Relaxed surfaces of Ga2CdGeAs4 (Pmn21)

Miller indices refer to the conventional cell with roughly a = 8.1 Å, b = 7.0 Å, c = 6.7 Å. A slab's termination, or an adsorbate's site, needn't be the most stable one. Unless it was free, the lattice is the bulk crystal's, which may come from another functional.

A (110) slab (16 As, 4 Cd, 8 Ga and 4 Ge atoms), relaxed in r2SCAN+rVV10:
32
Lattice="6.6769 0 0 0 10.7155 0 0 0 24.0066" pbc="T T F"
As 0.584 2.523 7.045
As 4.224 10.474 7.493
Cd 3.068 2.078 7.616
Ga 6.435 0.496 8.047
As 0.867 6.189 8.334
Ge 0.129 3.95 8.951
As 4.323 3.939 9.013
Ga 3.138 6.029 9.094
As 0.972 9.776 9.572
Ge 3.408 9.97 9.695
Ga 0.082 7.566 10.202
As 4.293 7.77 10.236
Ga 3.41 3.048 11.135
As 0.942 3.153 11.095
Cd 0.076 0.689 11.431
As 4.12 0.722 11.527
As 0.782 6.905 12.48
Cd 3.415 6.938 12.576
As 4.281 4.474 12.912
Ga 0.071 4.579 12.871
Ga 3.421 0.061 13.805
As 0.955 10.573 13.77
Ge 0.07 8.373 14.311
As 4.311 8.567 14.435
Ga 6.476 1.599 14.912
As 0.984 3.689 14.993
Ge 3.467 3.678 15.055
As 4.205 1.438 15.673
Ga 3.096 7.132 15.96
Cd 6.406 5.55 16.39
As 0.885 7.869 16.514
As 3.923 5.105 16.962

A (100) slab (16 As, 4 Cd, 8 Ga and 4 Ge atoms), relaxed in r2SCAN+rVV10 with the first 16 atoms held:
32
Lattice="6.6769 0 0 0 6.9741 0 0 0 28.7002" pbc="T T F"
As 0.875 2.364 11.258
Ga 6.673 4.643 11.324
Ga 3.335 2.331 11.358
As 4.213 4.61 11.425
As 4.043 1.093 13.375
Cd 6.662 1.109 13.375
As 0.904 5.634 13.375
Ge 3.342 5.732 13.375
As 4.213 4.61 15.325
Ga 3.335 2.331 15.392
Ga 6.673 4.643 15.425
As 0.875 2.364 15.492
Ge 0.004 1.243 17.443
As 4.242 1.34 17.443
As 0.704 5.881 17.443
Cd 3.323 5.865 17.443
As 4.158 4.762 6.799
As 0.856 2.329 7.222
Ga 6.311 4.389 7.732
Ga 3.184 2.841 7.772
Cd 3.386 5.757 9.144
Ge 0.014 1.286 9.265
As 4.229 1.292 9.321
As 0.73 5.902 9.312
As 0.851 2.371 19.407
Ga 3.318 2.298 19.52
Ga 0.041 4.686 19.497
As 4.237 4.577 19.613
Ge 3.049 6.096 20.992
Cd 6.367 0.787 21.147
As 0.88 5.496 21.64
As 3.863 1.224 21.676

A (010) slab (16 As, 4 Cd, 8 Ga and 4 Ge atoms), relaxed in r2SCAN+rVV10:
32
Lattice="6.6769 0 0 0 8.1353 0 0 0 26.0823" pbc="T T F"
As 4.116 1.917 6.985
As 4.116 6.218 6.985
Ga 6.326 2.011 7.797
Ga 6.326 6.125 7.797
As 0.988 0 8.019
Ge 3.456 0 8.299
Cd 3.49 4.068 8.362
As 0.805 4.068 8.496
Cd 0.048 0 10.55
As 4.094 0 10.675
Ge 0.054 4.068 10.843
As 4.286 4.068 10.878
Ga 3.399 2.028 11.896
As 0.929 2.086 11.897
As 0.929 6.05 11.897
Ga 3.399 6.107 11.896
Ga 0.06 2.039 14.186
As 4.268 1.982 14.186
Ga 0.06 6.096 14.186
As 4.268 6.153 14.186
As 0.948 0 15.204
Ge 3.392 0 15.239
As 0.755 4.068 15.407
Cd 3.386 4.068 15.532
As 4.144 0 17.586
Cd 0.151 0 17.721
Ge 0.118 4.068 17.783
As 4.326 4.068 18.064
Ga 2.988 2.057 18.286
Ga 2.988 6.078 18.286
As 0.778 2.151 19.097
As 0.778 5.985 19.097

A (230) slab (48 As, 12 Cd, 24 Ga and 12 Ge atoms), relaxed in r2SCAN+rVV10:
96
Lattice="6.6769 0 0 0 28.1105 0 0 0 26.5184" pbc="T T F"
As 4.2 0.378 7.014
As 0.574 3.156 7.131
As 0.889 24.048 7.129
As 4.308 21.611 7.301
Cd 3.065 2.641 7.617
Ga 6.406 0.984 7.715
Ga 3.191 23.682 7.819
Ge 6.562 22.052 7.899
As 3.818 17.903 8.874
As 0.952 27.42 8.987
As 0.859 6.524 9.099
As 4.224 10.899 9.062
As 0.624 13.673 9.142
Ge 3.393 27.567 9.078
Ga 0.061 25.158 9.215
As 4.28 25.295 9.186
Ge 0.117 4.207 9.273
As 4.312 4.196 9.34
Ga 3.509 20.267 9.269
As 0.982 20.486 9.257
Cd 6.266 18.226 9.525
Cd 3.127 13.183 9.644
Ga 6.442 11.498 9.734
Ga 3.132 6.239 9.817
As 0.974 9.812 10.993
Ge 3.411 9.998 11.136
Ga 3.417 17.077 11.126
Cd 0.052 0.546 11.156
As 4.099 0.539 11.156
As 0.93 3.016 11.219
Ga 0.085 7.517 11.206
As 4.265 21.538 11.249
Ga 3.395 2.911 11.251
As 4.295 7.733 11.263
Ge 0.065 14.652 11.282
As 0.937 16.914 11.328
Ga 0.046 21.634 11.279
As 0.768 24.003 11.288
Cd 3.389 24.002 11.309
As 4.293 14.775 11.367
Cd 0.064 11.054 13.128
As 0.974 20.355 13.14
As 4.11 11.114 13.209
As 4.251 18.154 13.197
Ge 3.42 20.414 13.215
Ga 3.376 27.551 13.24
Ga 0.061 4.025 13.261
As 4.269 3.975 13.261
As 0.772 6.402 13.309
As 0.931 13.541 13.258
Ga 3.399 13.491 13.257
Ga 0.037 18.075 13.278
Ge 0.081 25.212 13.303
As 0.912 27.472 13.322
Cd 3.403 6.461 13.391
As 4.312 25.271 13.378
As 4.276 0.602 15.19
As 0.955 2.741 15.151
Ge 3.403 2.864 15.236
Cd 0.051 21.625 15.209
As 4.107 21.623 15.23
Ga 3.384 23.993 15.239
As 0.956 9.783 15.256
Ga 3.424 9.999 15.312
As 4.268 14.5 15.299
Ga 0.056 14.605 15.268
As 0.926 24.088 15.269
Ga 0.079 0.439 15.392
Ge 0.072 7.517 15.382
As 0.761 16.977 15.363
Cd 3.39 16.97 15.363
As 4.312 7.703 15.526
Ga 6.471 11.276 16.701
Ga 3.104 6.017 16.785
Cd 6.465 4.332 16.875
Cd 2.928 27.4 16.993
As 0.973 13.32 17.178
Ge 3.455 13.308 17.246
Ga 0.171 25.359 17.249
As 0.942 20.331 17.332
Ga 3.4 20.469 17.304
As 4.321 25.141 17.261
As 3.962 3.843 17.376
As 4.197 10.992 17.419
Ge 0.054 18.059 17.441
As 0.885 6.617 17.456
As 4.29 18.206 17.532
As 0.479 27.723 17.644
Ge 3.224 23.574 18.619
Ga 6.53 21.944 18.699
Ga 3.068 16.531 18.804
Cd 6.403 14.875 18.902
As 0.969 24.016 19.218
As 3.913 14.36 19.388
As 4.227 21.579 19.39
As 0.861 17.138 19.504

A (210) slab (24 As, 6 Cd, 12 Ga and 6 Ge atoms), relaxed in r2SCAN+rVV10:
48
Lattice="6.6769 0 0 0 16.1473 0 0 0 22.758" pbc="T T F"
As 0.835 3.227 6.818
As 0.88 14.957 7.012
As 0.509 7.139 7.104
As 0.815 11.058 7.208
Cd 2.993 6.996 7.732
Ga 2.929 2.981 7.815
Ge 3.028 15.103 7.827
Ga 3.087 11.142 7.934
Cd 0.164 1.092 8.194
As 4.347 13.167 8.187
Ga 0.176 5.033 8.34
Ga 0.181 13.092 8.45
As 4.159 0.965 8.466
As 4.314 4.881 8.53
Ge 0.108 9.088 8.487
As 4.3 9.15 8.528
As 0.962 4.891 10.699
As 0.939 0.974 10.765
Ge 3.41 4.92 10.801
Ga 3.392 9.018 10.82
As 0.928 9.144 10.782
Cd 3.441 13.147 10.759
As 0.8 13.163 10.823
Ga 3.41 1.019 10.876
Ga 0.072 2.956 11.882
As 4.139 6.959 11.935
Ga 0.053 11.104 11.938
As 4.277 3 11.993
Cd 0.103 6.976 11.999
As 4.267 10.979 11.976
Ge 0.072 15.202 11.957
As 4.301 15.231 12.059
As 0.961 10.973 14.23
As 0.975 15.242 14.228
As 0.821 3.01 14.292
Ga 3.52 7.031 14.308
Ge 3.447 11.035 14.271
Ga 3.514 15.089 14.418
Cd 3.503 2.883 14.564
As 1.009 6.955 14.571
Ga 6.425 8.98 14.824
Ga 6.268 0.994 14.943
Ge 6.366 5.019 14.931
Cd 6.331 13.126 15.026
As 4.153 9.064 15.55
As 4.218 5.165 15.746
As 3.847 12.983 15.654
As 4.173 0.748 15.94

A (120) slab (32 As, 8 Cd, 16 Ga and 8 Ge atoms), relaxed in r2SCAN+rVV10:
64
Lattice="6.6769 0 0 0 17.7022 0 0 0 26.5186" pbc="T T F"
As 4.306 1.37 7.205
As 0.889 3.81 7.311
As 4.201 8.227 7.689
Ge 6.562 1.739 7.848
Ga 3.192 3.37 7.96
As 0.613 10.96 8.118
As 3.817 15.205 8.341
Ga 6.415 8.742 8.438
Cd 3.12 10.433 8.566
As 0.981 0.024 9.017
Cd 6.263 15.454 9.036
Ga 3.508 17.51 9.004
Ga 0.063 4.674 9.509
As 4.281 4.817 9.502
As 0.954 6.95 9.552
Ge 3.397 7.09 9.645
Ge 0.055 11.693 10.361
As 4.284 11.807 10.461
Ga 3.415 14.13 10.483
As 0.934 13.932 10.668
As 4.263 0.841 11.118
Ga 0.045 0.925 11.161
As 0.768 3.28 11.435
Cd 3.388 3.283 11.457
Cd 0.04 7.914 11.849
As 4.09 7.95 11.831
Ga 3.383 10.312 12.188
As 0.919 10.361 12.19
As 4.25 14.956 12.664
Ga 0.038 14.846 12.752
As 0.972 17.134 12.859
Ge 3.418 17.199 12.941
Ge 0.08 4.242 13.577
As 4.31 4.307 13.66
Ga 3.376 6.595 13.767
As 0.912 6.485 13.855
Ga 0.045 11.128 14.331
As 4.257 11.08 14.328
As 0.751 13.491 14.688
Cd 3.378 13.527 14.67
Cd 0.05 0.456 15.061
As 4.106 0.458 15.084
Ga 3.383 2.814 15.358
As 0.925 2.898 15.401
As 4.272 7.509 15.85
Ga 0.077 7.311 16.035
As 0.946 9.633 16.058
Ge 3.393 9.748 16.158
Ge 0.058 14.351 16.874
As 4.292 14.491 16.967
As 0.943 16.624 17.017
Ga 3.401 16.767 17.01
As 4.319 3.714 17.501
Ga 0.169 3.931 17.515
Cd 2.925 5.987 17.483
Cd 6.458 11.008 17.953
Ga 3.076 12.699 18.081
As 0.479 6.236 18.177
As 3.952 10.48 18.401
Ga 6.53 0.368 18.559
Ge 3.223 2 18.67
As 0.863 13.213 18.829
As 4.227 17.631 19.208
As 0.968 2.368 19.313
